Relaxed structures: Fm-3m Li2Se(110) on I-42d CuInS2(101)

4 cells of Li2Se(110) on 3 of CuInS2(101), with [1-11] along [1-3-1]; the film is strained by +4.0% and −2.1% in the plane and −0.4% along its normal. The learned potential PET-MAD placed the film on the substrate, for up to three pairs of terminations. DFT then relaxed up to 6 Å on each side of the interface, with the rest of the substrate held and the rest of the film rigid, and the same atoms of each slab alone.

The interface (30 Cu, 30 In, 72 Li, 60 S and 36 Se atoms), relaxed in r2SCAN+rVV10:
228
Lattice="8.2456 6.1944 0 -8.2456 6.1944 0 0 0 56" pbc="T T F"
S 1.465 2.058 6.906
S -1.284 8.253 6.906
S 4.213 8.253 6.906
Cu -0.006 0.662 7.543
Cu -2.754 6.857 7.543
Cu 2.743 6.857 7.543
Cu 0.31 3.42 8.194
Cu -2.439 9.614 8.194
Cu 3.059 9.614 8.194
S -4.255 5.568 8.373
S 1.242 5.568 8.373
S 6.739 5.568 8.373
In -5.601 7.635 8.954
In -0.104 7.635 8.954
In 5.393 7.635 8.954
S -1.273 3.237 9.738
S 4.224 3.237 9.738
S 1.476 9.432 9.738
In -2.747 5.154 10.322
In 2.75 5.154 10.322
In 0.001 11.348 10.322
S -6.851 7.053 11.062
S -1.354 7.053 11.062
S 4.143 7.053 11.062
Cu 0.013 2.629 11.544
Cu -2.736 8.823 11.544
Cu 2.762 8.823 11.544
S -4.282 4.486 12.156
S 1.215 4.486 12.156
S -1.534 10.68 12.156
Cu -5.497 6.339 12.772
Cu 0 6.339 12.772
Cu 5.497 6.339 12.772
S -1.374 1.927 13.245
S -4.123 8.122 13.245
S 1.374 8.122 13.245
In -2.748 3.852 14.004
In 2.748 3.852 14.004
In 0 10.046 14.004
S -6.712 5.705 14.619
S -1.215 5.705 14.619
S 4.282 5.705 14.619
In 0 1.364 15.235
In -2.748 7.559 15.235
In 2.748 7.559 15.235
S -4.123 3.289 15.994
S 1.374 3.289 15.994
S -1.374 9.483 15.994
Cu -5.497 5.071 16.467
Cu 0 5.071 16.467
Cu 5.497 5.071 16.467
S -4.282 6.925 17.082
S 1.215 6.925 17.082
S 6.712 6.925 17.082
Cu -2.748 2.584 17.698
Cu 2.748 2.584 17.698
Cu 0 8.778 17.698
S -1.374 4.367 18.171
S 4.123 4.367 18.171
S 1.374 10.561 18.171
In 0 0.097 18.93
In -2.748 6.291 18.93
In 2.749 6.291 18.93
S 1.534 1.95 19.546
S -1.215 8.144 19.546
S 4.282 8.144 19.546
In 0 3.803 20.161
In -2.748 9.998 20.161
In 2.748 9.998 20.161
S -4.123 5.728 20.92
S 1.374 5.728 20.92
S 6.871 5.728 20.92
Cu -5.497 7.51 21.393
Cu 0 7.51 21.393
Cu 5.497 7.51 21.393
S -1.534 3.17 22.009
S 3.963 3.17 22.009
S 1.215 9.364 22.009
Cu -2.748 5.023 22.624
Cu 2.748 5.023 22.624
Cu 0 11.217 22.624
S -6.871 6.806 23.097
S -1.374 6.806 23.097
S 4.123 6.806 23.097
In 0 2.536 23.856
In -2.748 8.73 23.856
In 2.748 8.73 23.856
S -3.963 4.389 24.472
S 1.534 4.389 24.472
S -1.215 10.584 24.472
In -5.497 6.243 25.088
In 0 6.243 25.088
In 5.497 6.243 25.088
S -1.395 1.99 25.826
S -4.149 8.183 25.826
S 1.393 8.156 25.864
Cu 2.756 3.788 26.328
Cu -0.024 9.903 26.318
Cu -2.844 3.706 26.393
S -7.01 5.545 26.902
S -1.582 5.589 26.878
S 3.945 5.656 26.924
Cu 0.074 1.253 27.405
Cu -2.789 7.429 27.511
Cu 2.724 7.492 27.633
S 1.362 3.061 28.008
S -1.446 9.226 27.987
S 4.16 9.21 28.217
In 5.522 5.022 28.729
In 0.052 5.081 28.652
In -5.556 4.946 28.825
S 7.152 6.807 29.249
S -4.036 6.834 29.336
S 1.458 6.894 29.454
In 2.745 2.543 29.996
In -0.146 8.68 30.023
In -2.456 2.47 30.067
S 4.039 4.573 30.616
S -1.241 4.558 30.703
S 1.177 10.678 30.708
Li -2.908 6.209 31.351
Li -0.026 0.267 31.528
Se -1.563 8.116 32.245
Se 1.974 1.846 32.349
Li 0.397 6.324 32.357
Li -0.098 3.279 32.471
Li 4.097 6.214 32.465
Li -3.794 9.38 32.515
Se -2.122 1.642 32.575
Li 0.58 9.533 32.749
Li -4.136 3.116 32.794
Se 2.278 7.817 32.838
Li -5.983 6.319 34.352
Li 2.211 3.293 34.516
Se 0.159 4.797 34.539
Se -3.903 4.864 34.502
Li -1.837 6.367 34.493
Li -1.921 3.296 34.632
Se 4.34 4.706 34.585
Li 6.39 6.25 34.59
Li -1.751 9.5 34.587
Li 2.264 6.298 34.719
Se 0.232 11.023 34.654
Li 2.279 9.43 34.779
Se -1.858 1.691 36.648
Se 2.265 1.702 36.601
Li 0.208 3.245 36.648
Li -3.935 6.335 36.611
Se -1.851 7.881 36.615
Li -3.903 3.255 36.684
Li -8.007 6.349 36.662
Li 0.183 6.334 36.668
Li 4.345 6.32 36.68
Li -3.923 9.415 36.653
Li 0.205 9.441 36.7
Se 2.277 7.871 36.767
Li -1.853 3.237 38.765
Li 2.27 3.237 38.765
Se -3.914 4.789 38.765
Se 0.208 4.789 38.765
Se 4.331 4.789 38.765
Li -5.976 6.341 38.765
Li -1.853 6.341 38.765
Li 2.27 6.341 38.765
Li 6.393 6.341 38.765
Li -1.853 9.431 38.765
Li 2.27 9.431 38.765
Se 0.208 10.983 38.765
Se -1.853 1.692 40.861
Li -3.914 3.244 40.861
Li 0.208 3.244 40.861
Li -8.037 6.334 40.861
Li -3.914 6.334 40.861
Li 0.208 6.334 40.861
Li 4.331 6.334 40.861
Se -5.976 7.886 40.861
Se -1.853 7.886 40.861
Se 2.27 7.886 40.861
Li -3.914 9.438 40.861
Li 0.208 9.438 40.861
Li -1.853 3.237 42.958
Li 2.27 3.237 42.958
Se -3.914 4.789 42.958
Se 0.208 4.789 42.958
Se 4.331 4.789 42.958
Li -5.976 6.341 42.958
Li -1.853 6.341 42.958
Li 2.27 6.341 42.958
Li 6.393 6.341 42.958
Li -1.853 9.431 42.958
Li 2.27 9.431 42.958
Se 0.208 10.983 42.958
Se -1.852 1.691 45.017
Li -3.914 3.245 45.04
Li 0.209 3.245 45.04
Li -8.035 6.334 45.041
Li -3.912 6.334 45.041
Li 0.21 6.334 45.041
Li 4.333 6.334 45.041
Se -5.975 7.886 45.017
Se -1.852 7.886 45.017
Se 2.271 7.886 45.017
Li -3.914 9.44 45.04
Li 0.209 9.44 45.04
Li -1.85 3.219 47.114
Li 2.273 3.219 47.114
Li -5.975 6.359 47.112
Li -1.852 6.359 47.112
Li 2.271 6.359 47.112
Li 6.394 6.359 47.112
Li -1.85 9.413 47.114
Li 2.273 9.413 47.114
Se -3.912 4.788 47.178
Se 0.211 4.788 47.178
Se 4.333 4.788 47.178
Se 0.211 10.982 47.178
Li 0.213 0.337 49.077
Li -3.91 3.043 49.073
Li 0.213 3.043 49.073
Li -3.909 6.531 49.077
Li 0.213 6.531 49.077
Li 4.336 6.531 49.077
Li -3.91 9.237 49.073
Li 0.213 9.237 49.073
Se -1.848 1.69 49.151
Se -5.97 7.884 49.151
Se -1.848 7.884 49.151
Se 2.275 7.884 49.151

The strained slab of Fm-3m Li2Se(110) alone (72 Li and 36 Se atoms), relaxed in r2SCAN+rVV10:
108
Lattice="8.2456 6.1944 0 -8.2456 6.1944 0 0 0 30.24" pbc="T T F"
Se -1.842 1.689 6.829
Se -5.964 7.888 6.829
Se -1.843 7.889 6.83
Se 2.281 7.886 6.831
Li 0.22 0.333 6.904
Li -3.903 3.047 6.909
Li 0.218 3.048 6.907
Li -3.904 6.53 6.903
Li 0.218 6.53 6.906
Li 4.341 6.524 6.907
Li -3.905 9.247 6.91
Li 0.22 9.244 6.914
Se -3.906 4.789 8.804
Se 0.215 4.79 8.807
Se 4.339 4.791 8.808
Se 0.217 10.985 8.807
Li -1.845 3.219 8.868
Li 2.279 3.222 8.868
Li -5.969 6.36 8.869
Li -1.847 6.361 8.869
Li 2.276 6.361 8.871
Li 6.4 6.359 8.87
Li -1.845 9.419 8.868
Li 2.281 9.417 8.87
Li -3.908 3.249 10.942
Li 0.213 3.25 10.941
Li -8.03 6.338 10.942
Li -3.907 6.335 10.941
Li 0.214 6.335 10.94
Li 4.339 6.337 10.943
Li -3.909 9.439 10.944
Li 0.213 9.441 10.942
Se -1.847 1.694 10.966
Se -5.97 7.888 10.966
Se -1.847 7.888 10.966
Se 2.276 7.888 10.966
Li -1.848 3.24 13.025
Li 2.275 3.24 13.025
Se -3.91 4.791 13.025
Se 0.213 4.791 13.025
Se 4.336 4.791 13.025
Li -5.971 6.343 13.025
Li -1.848 6.343 13.025
Li 2.275 6.343 13.025
Li 6.397 6.343 13.025
Li -1.848 9.434 13.025
Li 2.275 9.434 13.025
Se 0.213 10.986 13.025
Se -1.848 1.694 15.122
Li -3.91 3.246 15.122
Li 0.213 3.246 15.122
Li -8.033 6.337 15.122
Li -3.91 6.337 15.122
Li 0.213 6.337 15.122
Li 4.336 6.337 15.122
Se -5.971 7.888 15.122
Se -1.848 7.888 15.122
Se 2.275 7.888 15.122
Li -3.91 9.44 15.122
Li 0.213 9.44 15.122
Li -1.848 3.24 17.218
Li 2.275 3.24 17.218
Se -3.91 4.791 17.218
Se 0.213 4.791 17.218
Se 4.336 4.791 17.218
Li -5.971 6.343 17.218
Li -1.848 6.343 17.218
Li 2.275 6.343 17.218
Li 6.397 6.343 17.218
Li -1.848 9.434 17.218
Li 2.275 9.434 17.218
Se 0.213 10.986 17.218
Se -1.847 1.694 19.278
Li -3.909 3.248 19.3
Li 0.214 3.248 19.3
Li -8.03 6.336 19.302
Li -3.908 6.336 19.302
Li 0.215 6.336 19.302
Li 4.338 6.336 19.302
Se -5.97 7.888 19.278
Se -1.847 7.888 19.278
Se 2.275 7.888 19.278
Li -3.909 9.442 19.3
Li 0.214 9.442 19.3
Li -1.845 3.222 21.374
Li 2.278 3.222 21.374
Se -3.907 4.791 21.439
Se 0.216 4.791 21.439
Se 4.338 4.791 21.439
Li -5.97 6.362 21.373
Li -1.847 6.362 21.373
Li 2.276 6.362 21.373
Li 6.399 6.362 21.373
Li -1.845 9.416 21.374
Li 2.278 9.416 21.374
Se 0.215 10.985 21.439
Li 0.218 0.34 23.338
Li -3.905 3.046 23.334
Li 0.218 3.046 23.334
Li -3.905 6.534 23.338
Li 0.218 6.534 23.338
Li 4.341 6.534 23.338
Li -3.905 9.24 23.334
Li 0.218 9.24 23.334
Se -1.843 1.692 23.411
Se -5.966 7.887 23.411
Se -1.843 7.887 23.411
Se 2.28 7.887 23.411

The interface (30 Cu, 30 In, 72 Li, 60 S and 36 Se atoms), relaxed in r2SCAN+rVV10:
228
Lattice="8.2456 6.1944 0 -8.2456 6.1944 0 0 0 56" pbc="T T F"
S -4.144 5.666 6.982
S 1.353 5.666 6.982
S 6.85 5.666 6.982
S -1.138 3.288 8.183
S 4.359 3.288 8.183
S 1.611 9.483 8.183
In -5.107 7.411 8.267
In 0.39 7.411 8.267
In 5.887 7.411 8.267
In -2.731 5.019 8.847
In 2.766 5.019 8.847
In 0.017 11.214 8.847
S -6.98 7.021 9.764
S -1.483 7.021 9.764
S 4.014 7.021 9.764
Cu -0.102 2.672 10.122
Cu -2.851 8.867 10.122
Cu 2.646 8.867 10.122
S -4.26 4.461 10.767
S 1.237 4.461 10.767
S -1.512 10.655 10.767
Cu -5.479 6.309 11.369
Cu 0.018 6.309 11.369
Cu 5.515 6.309 11.369
S -1.388 1.922 11.878
S -4.137 8.117 11.878
S 1.36 8.117 11.878
In -2.748 3.852 12.626
In 2.748 3.852 12.626
In 0 10.046 12.626
S -6.712 5.705 13.242
S -1.215 5.705 13.242
S 4.282 5.705 13.242
In 0 1.364 13.858
In -2.748 7.559 13.858
In 2.748 7.559 13.858
S -4.123 3.289 14.617
S 1.374 3.289 14.617
S -1.374 9.483 14.617
Cu -5.497 5.071 15.089
Cu 0 5.071 15.089
Cu 5.497 5.071 15.089
S -4.282 6.925 15.705
S 1.215 6.925 15.705
S 6.712 6.925 15.705
Cu -2.748 2.584 16.321
Cu 2.748 2.584 16.321
Cu 0 8.778 16.321
S -1.374 4.367 16.794
S 4.123 4.367 16.794
S 1.374 10.561 16.794
In 0 0.097 17.553
In -2.748 6.291 17.553
In 2.749 6.291 17.553
S 1.534 1.95 18.168
S -1.215 8.144 18.168
S 4.282 8.144 18.168
In 0 3.803 18.784
In -2.748 9.998 18.784
In 2.748 9.998 18.784
S -4.123 5.728 19.543
S 1.374 5.728 19.543
S 6.871 5.728 19.543
Cu -5.497 7.51 20.016
Cu 0 7.51 20.016
Cu 5.497 7.51 20.016
S -1.534 3.17 20.631
S 3.963 3.17 20.631
S 1.215 9.364 20.631
Cu -2.748 5.023 21.247
Cu 2.748 5.023 21.247
Cu 0 11.217 21.247
S -6.871 6.806 21.72
S -1.374 6.806 21.72
S 4.123 6.806 21.72
In 0 2.536 22.479
In -2.748 8.73 22.479
In 2.748 8.73 22.479
S -3.963 4.389 23.095
S 1.534 4.389 23.095
S -1.215 10.584 23.095
In -5.497 6.243 23.71
In 0 6.243 23.71
In 5.497 6.243 23.71
S -1.374 1.972 24.469
S -4.123 8.167 24.469
S 1.374 8.167 24.469
Cu -2.748 3.755 24.942
Cu 2.748 3.755 24.942
Cu 0 9.95 24.942
S -7.031 5.609 25.558
S -1.534 5.609 25.558
S 3.963 5.609 25.558
Cu -0.067 1.215 26.238
Cu 2.709 7.436 26.204
Cu -2.744 7.471 26.192
S 1.299 3.042 26.574
S 4.165 9.165 26.616
S -1.333 9.228 26.672
In -5.456 4.907 27.333
In 5.604 5.007 27.317
In -0.01 4.971 27.406
S -3.983 6.791 28.024
S 1.38 6.939 28.023
S 7.162 6.741 28.221
In 2.692 2.439 28.528
In -2.721 2.383 28.624
In -0.139 8.75 28.829
S 3.894 4.565 29.03
S -1.52 4.467 29.328
Cu 3.094 6.644 29.376
S 1.53 10.574 29.405
Cu -2.976 6.193 30.017
Cu -7.955 6.209 30.101
Cu -4.731 3.967 30.441
S 1.403 1.991 30.546
Cu 0.155 3.801 30.622
S -1.788 8.192 30.565
S 4.231 8.024 30.674
Cu -3.234 9.849 30.677
Se -3.94 5.371 32.231
Li 6.115 6.663 32.168
Li 2.462 6.587 32.287
Li -6.098 6.763 32.337
Li 2.253 3.523 32.392
Li -1.921 3.795 32.367
Li -1.664 6.757 32.436
Se 0.297 5.206 32.53
Li 2.059 9.986 32.481
Se 0.057 11.467 32.454
Se 4.354 4.904 32.614
Li -1.702 9.73 32.58
Se -1.911 2.113 34.377
Li -3.936 3.627 34.435
Se 2.273 8.286 34.389
Li 0.123 0.558 34.465
Se 2.232 2.026 34.525
Li 0.211 3.61 34.497
Li 4.351 6.653 34.501
Li -3.938 6.751 34.474
Li 4.325 3.503 34.61
Li 0.257 6.714 34.551
Se -1.822 8.201 34.584
Li 0.173 9.836 34.555
Li -1.876 3.601 36.547
Se -3.935 5.151 36.547
Li 2.246 3.601 36.594
Se 0.205 5.152 36.612
Se 4.317 5.167 36.619
Li -6.004 6.706 36.578
Li -1.859 6.68 36.612
Li 2.27 6.717 36.587
Li 6.369 6.735 36.568
Li -1.861 9.807 36.62
Li 2.261 9.799 36.567
Se 0.184 11.363 36.597
Li 0.193 0.51 38.687
Se -1.869 2.062 38.687
Se 2.254 2.062 38.687
Li -3.93 3.614 38.687
Li 0.193 3.614 38.687
Li 4.316 3.614 38.687
Li -3.93 6.705 38.687
Li 0.193 6.705 38.687
Li 4.316 6.705 38.687
Se -1.868 8.256 38.687
Se 2.254 8.256 38.687
Li 0.193 9.808 38.687
Li -1.868 3.607 40.783
Li 2.254 3.607 40.783
Se -3.93 5.159 40.783
Se 0.193 5.159 40.783
Se 4.316 5.159 40.783
Li -5.991 6.711 40.783
Li -1.869 6.711 40.783
Li 2.254 6.711 40.783
Li 6.377 6.711 40.783
Li -1.869 9.802 40.783
Li 2.254 9.802 40.783
Se 0.193 11.354 40.783
Li 0.193 0.51 42.88
Se -1.869 2.062 42.88
Se 2.254 2.062 42.88
Li -3.93 3.614 42.88
Li 0.193 3.614 42.88
Li 4.316 3.614 42.88
Li -3.93 6.705 42.88
Li 0.193 6.705 42.88
Li 4.316 6.705 42.88
Se -1.868 8.256 42.88
Se 2.254 8.256 42.88
Li 0.193 9.808 42.88
Se -3.929 5.159 44.939
Se 0.194 5.159 44.939
Se 4.317 5.159 44.939
Se 0.194 11.353 44.939
Li -1.867 3.607 44.964
Li 2.256 3.607 44.964
Li -5.991 6.713 44.962
Li -1.868 6.713 44.962
Li 2.255 6.713 44.962
Li 6.378 6.713 44.962
Li -1.866 9.801 44.964
Li 2.256 9.801 44.964
Li 0.196 0.492 47.036
Li -3.929 3.633 47.034
Li 0.194 3.633 47.034
Li 4.317 3.633 47.034
Li -3.926 6.686 47.036
Li 0.196 6.686 47.036
Li 4.319 6.686 47.036
Li 0.194 9.827 47.034
Se -1.866 2.061 47.1
Se 2.257 2.061 47.1
Se -1.866 8.256 47.1
Se 2.257 8.256 47.1
Li -1.863 3.804 48.999
Li 2.259 3.804 48.999
Li -5.987 6.511 48.995
Li -1.864 6.511 48.995
Li 2.259 6.511 48.995
Li 6.382 6.511 48.995
Li -1.863 9.999 48.999
Li 2.259 9.999 48.999
Se -3.925 5.157 49.073
Se 0.198 5.157 49.073
Se 4.321 5.157 49.073
Se 0.198 11.352 49.073
